Relaxed structures: ZrGe2 on CdS(0001)

The contact is strained to fit the semiconductor's face, in one or more orientations, and the learned potential PET-MAD chose the terminations. DFT then relaxed each cell, with the semiconductor's middle held.

A periodic cell with two interfaces (Cd49Ge48S59Zr32), relaxed in r2SCAN:
188
Lattice="0 7.2232 0 -14.5962 -3.6116 0 -0.8836 -1.4148 39.2899" pbc="T T T"
S -14.596 -1.204 1.277
S -10.426 -1.204 1.277
S -6.255 -1.204 1.277
S -12.511 2.408 1.277
S -8.341 2.408 1.277
S -4.17 2.408 1.277
S -2.085 6.019 1.277
Cd -14.596 -3.612 2.111
Cd -12.511 0 2.111
Cd -8.341 0 2.111
Cd -4.17 0 2.111
Cd -10.426 3.612 2.111
Cd -6.255 3.612 2.111
Cd -2.085 3.612 2.111
S -14.596 -3.612 4.666
S -12.511 0 4.666
S -8.341 0 4.666
S -4.17 0 4.666
S -10.426 3.612 4.666
S -6.255 3.612 4.666
S -2.085 3.612 4.666
Cd -14.596 -1.204 5.5
Cd -10.426 -1.204 5.5
Cd -6.255 -1.204 5.5
Cd -12.511 2.408 5.5
Cd -8.341 2.408 5.5
Cd -4.17 2.408 5.5
Cd -2.085 6.019 5.5
S -8.286 2.446 8.045
S -2.135 6.059 8.046
S -14.562 -1.228 8.065
S -10.457 -1.228 8.066
S -6.324 -1.203 8.051
S -4.098 2.409 8.05
S -12.508 2.475 8.052
Cd -8.399 0.039 8.828
Cd -12.51 0.061 8.809
Cd -2.023 3.652 8.827
Cd -4.24 0.007 8.889
Cd -6.181 3.618 8.888
Cd -14.626 -3.614 9.019
Cd -10.389 3.609 9.015
S -5.163 0.324 11.345
S -1.506 0.335 11.342
S -8.927 3.945 11.342
S -5.267 3.935 11.346
S -12.515 -3.266 11.357
S -12.514 0.325 11.385
S -8.848 0.322 11.371
S -1.581 3.936 11.372
Zr -14.327 -1.494 12.399
Zr -10.703 -1.495 12.399
Zr -7.05 -1.486 12.384
Zr -7.05 2.141 12.379
Zr -3.381 2.127 12.384
Zr -14.325 2.158 12.387
Zr -10.702 2.156 12.386
Zr -3.38 5.754 12.38
Ge -5.212 -1.478 14.539
Ge -8.865 2.132 14.547
Ge -5.217 2.134 14.538
Ge -1.565 5.745 14.549
Ge -14.335 -3.284 14.57
Ge -12.514 -1.475 14.566
Ge -8.863 -1.476 14.551
Ge -14.338 0.328 14.563
Ge -10.689 0.328 14.562
Ge -7.035 0.328 14.55
Ge -3.383 0.327 14.554
Ge -12.514 2.133 14.561
Ge -1.568 2.136 14.552
Ge -10.694 3.94 14.571
Ge -7.047 3.939 14.553
Ge -3.393 3.939 14.552
Zr -12.515 -3.285 16.788
Zr -12.514 0.329 16.787
Zr -8.866 0.328 16.777
Zr -5.213 0.327 16.77
Zr -1.565 0.326 16.78
Zr -8.867 3.938 16.778
Zr -5.213 3.939 16.77
Zr -1.565 3.939 16.779
Ge -7.038 -1.478 17.643
Ge -7.038 2.133 17.644
Ge -14.339 -1.477 17.669
Ge -10.69 -1.478 17.666
Ge -14.34 2.132 17.671
Ge -10.69 2.133 17.668
Ge -3.389 2.133 17.658
Ge -3.389 5.744 17.657
Ge -14.335 -3.284 19.388
Ge -14.335 0.326 19.393
Ge -10.699 0.326 19.387
Ge -7.041 0.327 19.363
Ge -3.381 0.326 19.377
Ge -10.699 3.94 19.387
Ge -7.042 3.939 19.366
Ge -3.379 3.938 19.379
Zr -8.864 -1.481 20.249
Zr -5.216 -1.481 20.238
Zr -8.865 2.137 20.245
Zr -5.214 2.135 20.237
Zr -12.518 -1.483 20.285
Zr -12.517 2.136 20.283
Zr -1.56 2.13 20.274
Zr -1.559 5.745 20.273
Ge -5.219 0.325 22.448
Ge -7.039 2.14 22.449
Ge -12.512 -3.285 22.536
Ge -14.339 -1.487 22.528
Ge -10.686 -1.488 22.474
Ge -7.04 -1.485 22.46
Ge -3.394 -1.483 22.456
Ge -12.52 0.328 22.494
Ge -8.862 0.327 22.451
Ge -1.555 0.324 22.504
Ge -14.336 2.139 22.525
Ge -10.679 2.142 22.47
Ge -3.396 2.132 22.456
Ge -8.86 3.941 22.487
Ge -5.224 3.939 22.473
Ge -1.559 3.934 22.496
Zr -10.656 0.33 24.644
Zr -3.418 0.324 24.635
Zr -7.036 0.354 24.628
Zr -10.654 -3.285 24.705
Zr -14.342 0.324 24.705
Zr -7.034 3.924 24.691
Zr -3.429 3.925 24.663
Zr -14.318 -3.296 24.82
S -12.446 -1.376 25.643
S -8.836 -1.424 25.616
S -5.23 -1.427 25.602
S -12.388 2.051 25.603
S -8.816 2.094 25.643
S -5.238 2.083 25.632
S -1.691 2.124 25.611
S -1.656 5.716 25.578
S -14.224 -3.346 27.512
Cd -7.129 3.135 27.907
Cd -9.513 -2.399 27.995
Cd -14.075 -0.867 28.048
Cd -2.69 3.088 27.954
Cd -11.751 3.276 27.962
Cd -4.817 4.825 28.006
Cd -15.221 1.623 28.101
S -11.373 2.203 30.33
S -9.186 -1.389 30.365
S -5.07 -1.422 30.377
S -2.919 2.13 30.371
S -7.148 2.168 30.364
S -13.31 -1.371 30.486
S -0.962 5.796 30.588
Cd -7.141 -2.644 31.24
Cd -9.265 1.028 31.193
Cd -5.049 0.995 31.205
Cd -0.803 1.013 31.23
Cd -11.231 -2.634 31.251
Cd -13.411 1.029 31.273
Cd -3.042 4.524 31.266
S -11.309 -2.619 33.79
S -7.139 -2.619 33.79
S -13.395 0.993 33.79
S -9.224 0.993 33.79
S -5.054 0.993 33.79
S -0.884 0.993 33.79
S -2.969 4.605 33.79
Cd -13.395 -1.415 34.624
Cd -9.224 -1.415 34.624
Cd -5.054 -1.415 34.624
Cd -11.309 2.197 34.624
Cd -7.139 2.197 34.624
Cd -2.969 2.197 34.624
Cd -0.884 5.808 34.624
S -13.395 -1.415 37.178
S -9.224 -1.415 37.178
S -5.054 -1.415 37.178
S -11.309 2.197 37.178
S -7.139 2.197 37.178
S -2.969 2.197 37.178
S -0.884 5.808 37.178
Cd -11.309 -2.619 38.013
Cd -7.139 -2.619 38.013
Cd -13.395 0.993 38.013
Cd -9.224 0.993 38.013
Cd -5.054 0.993 38.013
Cd -0.884 0.993 38.013
Cd -2.969 4.605 38.013

A periodic cell with two interfaces (Cd49Ge48S59Zr32), relaxed in r2SCAN:
188
Lattice="0 7.2232 0 -14.5962 -3.6116 0 0.3777 0.502 39.1824" pbc="T T T"
S -10.426 -1.204 1.277
S -6.255 -1.204 1.277
S -12.511 2.408 1.277
S -8.341 2.408 1.277
S -4.17 2.408 1.277
S 0 2.408 1.277
S -2.085 6.019 1.277
Cd -12.511 0 2.111
Cd -8.341 0 2.111
Cd -4.17 0 2.111
Cd -10.426 3.612 2.111
Cd -6.256 3.612 2.111
Cd -2.085 3.612 2.111
Cd 0 7.223 2.111
S -12.511 0 4.666
S -8.341 0 4.666
S -4.17 0 4.666
S -10.426 3.612 4.666
S -6.255 3.612 4.666
S -2.085 3.612 4.666
S 0 7.223 4.666
Cd -10.426 -1.204 5.5
Cd -6.255 -1.204 5.5
Cd -12.511 2.408 5.5
Cd -8.341 2.408 5.5
Cd -4.17 2.408 5.5
Cd 0 2.408 5.5
Cd -2.085 6.019 5.5
S -10.369 -1.165 8.043
S -8.408 2.421 8.047
S -4.21 2.461 8.044
S 0.009 2.478 8.047
S -6.189 -1.199 8.051
S -12.55 2.393 8.062
S -2.062 5.997 8.066
Cd -4.116 0.053 8.825
Cd -10.488 3.652 8.837
Cd -0.011 7.288 8.812
Cd -8.269 0.018 8.881
Cd -6.319 3.623 8.907
Cd -12.471 0.003 9.001
Cd -2.102 3.614 9.05
S -11.086 0.346 11.343
S -7.321 3.951 11.345
S -3.676 3.963 11.349
S -7.422 0.337 11.353
S -3.742 0.339 11.378
S -0.077 0.339 11.387
S -11.004 3.949 11.369
S -0.091 3.972 11.358
Zr -9.209 -1.457 12.384
Zr -12.861 -1.439 12.39
Zr -12.865 2.131 12.402
Zr -9.207 2.143 12.389
Zr -5.54 2.161 12.386
Zr -1.895 2.175 12.392
Zr -1.894 5.743 12.406
Zr -5.543 5.751 12.393
Ge -11.026 -1.463 14.549
Ge -7.379 -1.463 14.544
Ge -7.375 2.149 14.544
Ge -12.853 0.344 14.572
Ge -9.208 0.343 14.557
Ge -5.557 0.343 14.558
Ge -1.903 0.345 14.567
Ge -3.728 2.148 14.555
Ge -0.078 2.148 14.562
Ge -11.023 2.151 14.552
Ge -12.847 3.957 14.563
Ge -9.197 3.955 14.553
Ge -5.547 3.955 14.56
Ge -1.9 3.955 14.577
Ge -3.73 5.763 14.559
Ge -0.078 5.764 14.569
Zr -11.024 0.343 16.789
Zr -7.379 0.344 16.785
Zr -3.73 0.345 16.792
Zr -0.077 0.345 16.796
Zr -11.023 3.955 16.787
Zr -7.378 3.955 16.786
Zr -3.729 3.955 16.793
Zr -0.076 3.955 16.8
Ge -12.845 -1.463 17.646
Ge -9.2 -1.462 17.644
Ge -9.201 2.149 17.649
Ge -5.559 2.15 17.644
Ge -1.903 2.149 17.643
Ge -12.844 2.15 17.648
Ge -5.557 5.762 17.642
Ge -1.904 5.762 17.646
Ge -11.019 -1.46 19.364
Ge -7.38 -1.463 19.364
Ge -11.021 2.15 19.368
Ge -7.38 2.152 19.366
Ge -3.733 2.152 19.359
Ge -0.076 2.151 19.362
Ge -3.733 5.761 19.36
Ge -0.075 5.762 19.364
Zr -12.844 0.341 20.216
Zr -9.201 0.343 20.232
Zr -5.554 0.344 20.214
Zr -1.908 0.346 20.204
Zr -12.842 3.96 20.218
Zr -9.203 3.958 20.231
Zr -5.552 3.957 20.221
Zr -1.908 3.955 20.205
Ge -7.368 0.339 22.437
Ge -3.728 0.341 22.444
Ge -0.087 0.355 22.41
Ge -12.846 2.155 22.44
Ge -1.917 2.152 22.444
Ge -7.373 3.955 22.443
Ge -0.082 3.951 22.413
Ge -1.918 5.76 22.429
Ge -12.845 -1.458 22.462
Ge -9.201 -1.464 22.489
Ge -11.023 0.341 22.471
Ge -5.538 2.149 22.452
Ge -9.199 2.152 22.456
Ge -11.026 3.965 22.479
Ge -3.729 3.957 22.461
Ge -5.546 5.759 22.45
Zr -11.036 2.149 24.646
Zr -7.334 2.135 24.621
Zr -0.12 2.148 24.601
Zr -3.723 5.787 24.637
Zr -0.108 5.772 24.585
Zr -7.35 -1.459 24.652
Zr -3.718 2.112 24.709
Zr -11.016 -1.441 24.761
S -12.945 0.384 25.509
S -9.094 0.427 25.544
S -12.966 3.973 25.53
S -5.548 0.31 25.628
S -1.876 0.318 25.628
S -9.147 3.857 25.595
S -5.531 3.948 25.624
S -1.894 3.956 25.625
S -11.013 -1.359 27.45
Cd -3.745 1.641 27.745
Cd -8.558 -0.693 27.92
Cd -13.753 3.236 27.928
Cd -10.592 3.394 27.945
Cd -6.512 4.816 27.884
Cd -0.898 4.768 27.895
Cd -11.876 0.963 27.998
S -8 0.485 30.21
S -3.803 0.481 30.176
S -5.836 4.089 30.248
S -1.75 4.131 30.22
S -14.205 -3.041 30.281
S -9.977 4.073 30.392
S -12.166 0.536 30.527
Cd -14.283 -0.652 31.139
Cd -10.05 -0.712 31.145
Cd -5.899 -0.697 31.098
Cd -3.788 2.84 31.118
Cd -7.903 2.858 31.131
Cd -1.712 6.556 31.105
Cd -12.128 2.985 31.184
S -14.218 -0.702 33.682
S -10.048 -0.702 33.682
S -5.878 -0.702 33.682
S -12.133 2.91 33.682
S -7.963 2.91 33.682
S -3.793 2.91 33.682
S -1.707 6.521 33.682
Cd -14.218 -3.11 34.516
Cd -12.133 0.502 34.516
Cd -7.963 0.502 34.516
Cd -3.793 0.502 34.516
Cd -10.048 4.114 34.516
Cd -5.878 4.114 34.516
Cd -1.707 4.114 34.516
S -14.218 -3.11 37.071
S -12.133 0.502 37.071
S -7.963 0.502 37.071
S -3.793 0.502 37.071
S -10.048 4.114 37.071
S -5.878 4.114 37.071
S -1.707 4.114 37.071
Cd -14.218 -0.702 37.905
Cd -10.048 -0.702 37.905
Cd -5.878 -0.702 37.905
Cd -12.133 2.91 37.905
Cd -7.963 2.91 37.905
Cd -3.793 2.91 37.905
Cd -1.707 6.521 37.905
